Relaxed structures: C2/c SrGeO3(100) on P4/nmm BiOF(001)

1 cell of SrGeO3(100) on 6 of BiOF(001), with [010] along [100]; the film is strained by +3.2% and −0.6% in the plane and −0.5% along its normal. The learned potential PET-MAD placed the film on the substrate, for up to three pairs of terminations. DFT then relaxed up to 6 Å on each side of the interface, with the rest of the substrate held and the rest of the film rigid, and the same atoms of each slab alone.

The interface (36 Bi, 36 F, 24 Ge, 108 O and 24 Sr atoms), relaxed in r2SCAN+rVV10:
228
Lattice="7.4578 0 0 0 11.1867 0 0 0 56" pbc="T T F"
F 2.001 0.173 7.539
F 5.73 0.173 7.539
F 2.001 3.902 7.539
F 5.73 3.902 7.539
F 2.001 7.631 7.539
F 5.73 7.631 7.539
Bi 3.627 1.746 8.363
Bi 7.356 1.746 8.363
Bi 3.627 5.475 8.363
Bi 7.356 5.475 8.363
Bi 3.627 9.204 8.363
Bi 7.356 9.204 8.363
O 1.844 1.847 9.671
O 5.573 1.847 9.671
O 3.713 3.707 9.67
O 7.442 3.707 9.67
O 1.844 5.576 9.671
O 5.573 5.576 9.671
O 3.713 7.436 9.67
O 7.442 7.436 9.67
O 1.844 9.305 9.671
O 5.573 9.305 9.671
O 3.713 11.164 9.67
O 7.442 11.164 9.67
Bi 1.819 3.669 10.959
Bi 5.548 3.669 10.959
Bi 1.819 7.398 10.959
Bi 5.548 7.398 10.959
Bi 1.819 11.127 10.959
Bi 5.548 11.127 10.959
F 0.049 1.937 11.832
F 3.778 1.937 11.832
F 0.049 5.666 11.832
F 3.778 5.666 11.832
F 0.049 9.395 11.832
F 3.778 9.395 11.832
F 1.864 0 13.712
F 5.593 0 13.712
F 1.864 3.729 13.712
F 5.593 3.729 13.712
F 1.864 7.458 13.712
F 5.593 7.458 13.712
Bi 0 1.864 14.562
Bi 3.729 1.864 14.562
Bi 0 5.593 14.562
Bi 3.729 5.593 14.562
Bi 0 9.322 14.562
Bi 3.729 9.322 14.562
O 0 0 15.86
O 3.729 0 15.86
O 1.864 1.864 15.86
O 5.593 1.864 15.86
O 0 3.729 15.86
O 3.729 3.729 15.86
O 1.864 5.593 15.86
O 5.593 5.593 15.86
O 0 7.458 15.86
O 3.729 7.458 15.86
O 1.864 9.322 15.86
O 5.593 9.322 15.86
Bi 1.864 0 17.157
Bi 5.593 0 17.157
Bi 1.864 3.729 17.157
Bi 5.593 3.729 17.157
Bi 1.864 7.458 17.157
Bi 5.593 7.458 17.157
F 0 1.864 18.007
F 3.729 1.864 18.007
F 0 5.593 18.007
F 3.729 5.593 18.007
F 0 9.322 18.007
F 3.729 9.322 18.007
F 1.704 3.945 19.82
F 5.747 3.994 19.824
F 5.469 10.947 19.915
F 1.876 11.09 19.925
F 1.962 7.485 19.975
F 5.49 7.606 19.956
Bi 3.683 1.698 20.715
Bi 0.053 1.807 20.74
Bi 0.037 5.511 20.707
Bi 3.708 5.676 20.709
Bi 3.788 9.283 20.814
Bi 0.035 9.314 20.912
O 5.582 1.847 21.886
O 3.743 3.709 21.864
O 7.443 3.703 21.944
O 1.876 1.856 21.976
O 1.895 5.572 22.036
O 5.573 5.62 22.045
O 7.435 0.02 22.071
O 3.778 7.447 22.139
O 3.723 11.151 22.056
O 5.632 9.298 22.219
O 7.455 7.444 22.258
O 1.803 9.282 22.294
Bi 5.529 3.683 23.139
Bi 2.002 3.636 23.264
Bi 5.644 0.077 23.359
Bi 5.593 7.37 23.387
Bi 1.848 7.375 23.466
Bi 2.026 11.074 23.616
F 3.776 1.944 23.961
F 7.268 2.04 24.18
F 7.354 5.403 24.188
F 3.589 9.56 24.226
F 3.793 5.162 24.405
F 7.311 10.212 24.624
O 0.671 7.908 25.568
O 2.111 2.973 25.928
Sr 7.288 3.807 25.933
O 2.168 11.096 26.343
Ge 1.87 1.516 26.815
Ge 1.363 7.048 26.879
O 3.145 7.137 26.946
O 0.072 1.491 27.145
Sr 7.268 9.992 27.107
O 1.044 5.38 27.2
Sr 3.496 4.523 27.429
O 5.759 3.537 27.831
O 5.07 9.182 27.868
Ge 4.242 7.744 28.251
O 0.612 7.846 28.296
O 2.689 1.903 28.373
Ge 6.513 2.124 28.487
O 4.948 6.277 28.827
O 5.78 0.759 29.167
Sr 3.634 10.845 29.323
Sr 7.194 5.414 29.402
O 3.153 8.206 29.638
O 0.21 2.762 29.707
O 2.481 4.344 29.776
Ge 1.375 8.392 29.831
O 1.087 10.084 29.775
Ge 2.01 2.692 29.86
O 0.962 7.166 30.969
O 2.316 1.523 31.063
Sr 7.265 0.441 31.248
Sr 3.534 6.033 31.248
O 6.109 4.911 31.466
O 4.689 10.505 31.464
Ge 5.735 3.73 32.641
Ge 5.064 9.325 32.64
O 6.093 2.058 32.705
O 4.706 7.653 32.702
O 3.938 3.82 32.802
O 6.86 9.415 32.804
Sr 3.479 1.146 33.169
Sr 7.321 6.74 33.169
O 1.219 0.181 33.535
O 2.12 5.769 33.533
Ge 2.862 4.359 34.147
O 6.502 4.359 34.148
Ge 0.48 9.955 34.147
O 4.298 9.953 34.149
O 2.123 2.948 34.76
O 1.22 8.542 34.758
Sr 7.32 1.979 35.124
Sr 3.477 7.572 35.123
O 3.939 4.902 35.491
O 6.861 10.494 35.492
O 4.705 1.069 35.585
O 6.094 6.663 35.585
Ge 5.736 4.992 35.654
Ge 5.064 10.585 35.655
O 6.11 3.815 36.831
O 4.69 9.407 36.831
Sr 3.536 2.688 37.045
Sr 7.263 8.28 37.045
O 0.96 1.565 37.261
O 2.38 7.158 37.263
Ge 1.335 0.385 38.437
Ge 2.006 5.977 38.437
O 2.364 4.305 38.502
O 0.977 9.9 38.499
O 3.131 0.475 38.601
O 0.209 6.067 38.599
Sr 7.208 3.393 38.966
Sr 3.592 8.987 38.966
O 4.948 2.428 39.331
O 5.849 8.016 39.33
O 0.569 1.013 39.946
Ge 4.209 1.016 39.944
O 2.773 6.606 39.945
Ge 6.591 6.606 39.944
O 5.851 5.195 40.557
O 4.949 10.789 40.554
Sr 3.591 4.225 40.921
Sr 7.206 9.819 40.919
O 3.132 1.554 41.289
O 0.21 7.149 41.288
O 0.976 3.316 41.382
O 2.365 8.91 41.382
Ge 1.336 1.645 41.452
Ge 2.007 7.239 41.45
O 0.961 0.467 42.628
O 2.381 6.061 42.628
Sr 7.265 4.935 42.842
Sr 3.534 10.527 42.842
O 4.689 3.812 43.058
O 6.109 9.405 43.06
Ge 5.128 2.629 44.214
Ge 5.727 8.229 44.23
O 4.76 0.953 44.286
O 6.079 6.543 44.275
O 6.908 2.768 44.393
O 3.937 8.273 44.483
Sr 3.511 5.57 44.73
Sr 7.394 0.123 44.848
O 1.208 4.758 45.188
O 2.151 10.252 45.201
O 4.411 3.315 45.702
O 6.529 8.822 45.725
Ge 0.532 3.272 45.774
Ge 2.877 8.849 45.824
O 1.418 1.863 46.098
Sr 7.287 6.467 46.541
O 2.194 7.424 46.542
Sr 3.62 1.032 46.725
O 6.931 3.902 47.088
O 6.051 11.181 47.09
O 4.835 5.576 47.183
O 3.946 9.395 47.182
Ge 5.793 9.52 47.235
Ge 5.14 3.847 47.283
O 6.098 8.215 48.325
O 4.381 2.808 48.363
Sr 3.918 7.219 48.429

The strained slab of C2/c SrGeO3(100) alone (24 Ge, 72 O and 24 Sr atoms), relaxed in r2SCAN+rVV10:
120
Lattice="7.4578 0 0 0 11.1867 0 0 0 35.84" pbc="T T F"
Sr 0.151 3.72 6.546
O 0.645 8.159 6.626
O 2.357 2.744 6.674
Ge 1.392 7.103 7.7
Ge 2.052 1.433 7.759
O 0.207 1.547 7.809
O 1.081 5.375 7.795
O 3.182 7.058 7.887
O 2.329 10.956 7.88
Sr 7.351 9.932 8.271
O 5.874 3.513 8.383
Sr 3.532 4.482 8.441
O 5.141 9.095 8.857
Ge 6.57 2.11 9.136
Ge 4.259 7.682 9.187
O 2.765 2.11 9.293
O 0.678 7.636 9.289
O 5.863 0.706 9.785
O 4.926 6.194 9.78
Sr 3.658 10.819 10.121
Sr 7.232 5.394 10.246
O 0.159 2.75 10.45
O 3.184 8.203 10.565
O 2.337 4.425 10.693
O 1.028 9.996 10.692
Ge 1.942 2.748 10.759
Ge 1.406 8.321 10.774
O 1.02 7.121 11.938
O 2.207 1.58 11.968
Sr 7.262 0.451 12.122
Sr 3.532 6.043 12.122
O 6.107 4.921 12.34
O 4.686 10.516 12.339
Ge 5.732 3.74 13.515
Ge 5.061 9.335 13.514
O 6.09 2.069 13.579
O 4.703 7.664 13.576
O 3.936 3.83 13.676
O 6.857 9.426 13.678
Sr 3.476 1.157 14.043
Sr 7.318 6.75 14.043
O 1.216 0.192 14.409
O 2.118 5.779 14.407
Ge 2.86 4.37 15.021
O 6.499 4.37 15.022
Ge 0.477 9.966 15.021
O 4.295 9.963 15.023
O 2.12 2.958 15.634
O 1.218 8.553 15.632
Sr 7.317 1.989 15.998
Sr 3.475 7.582 15.997
O 3.936 4.912 16.366
O 6.858 10.504 16.366
O 4.702 1.08 16.459
Ge 5.733 5.003 16.528
O 6.091 6.674 16.459
Ge 5.062 10.595 16.529
O 6.107 3.825 17.705
O 4.687 9.417 17.705
Sr 3.533 2.698 17.919
Sr 7.261 8.29 17.919
O 0.957 1.576 18.136
O 2.378 7.168 18.137
Ge 1.332 0.396 19.311
Ge 2.003 5.987 19.312
O 2.361 4.316 19.376
O 0.974 9.911 19.373
O 3.128 0.486 19.475
O 0.207 6.077 19.473
Sr 7.205 3.404 19.84
Sr 3.589 8.997 19.84
O 4.945 2.438 20.206
O 5.846 8.026 20.204
O 0.566 1.023 20.82
Ge 4.206 1.026 20.818
O 2.771 6.617 20.819
Ge 6.589 6.617 20.818
O 5.849 5.205 21.431
O 4.947 10.8 21.429
Sr 3.588 4.236 21.795
Sr 7.204 9.829 21.794
O 3.129 1.565 22.163
O 0.207 7.159 22.163
Ge 1.333 1.655 22.326
O 0.973 3.326 22.256
Ge 2.004 7.249 22.325
O 2.362 8.921 22.256
O 0.958 0.477 23.502
O 2.378 6.072 23.502
Sr 7.262 4.945 23.716
Sr 3.532 10.537 23.716
O 4.686 3.823 23.933
O 6.107 9.415 23.934
Ge 5.125 2.639 25.088
O 6.077 6.554 25.15
Ge 5.725 8.239 25.104
O 4.757 0.964 25.161
O 6.905 2.779 25.267
O 3.934 8.283 25.357
Sr 3.508 5.58 25.604
Sr 7.391 0.133 25.722
O 1.206 4.769 26.062
O 2.148 10.263 26.075
Ge 0.529 3.283 26.648
O 4.408 3.325 26.576
O 6.526 8.832 26.599
Ge 2.874 8.86 26.698
O 1.415 1.873 26.973
Sr 7.285 6.477 27.416
O 2.191 7.434 27.416
Sr 3.618 1.043 27.6
O 6.048 0.005 27.964
O 6.928 3.912 27.962
O 4.833 5.586 28.057
O 3.943 9.405 28.057
Ge 5.79 9.53 28.109
Ge 5.138 3.858 28.157
O 4.378 2.819 29.237
O 6.095 8.225 29.2
Sr 3.915 7.229 29.303
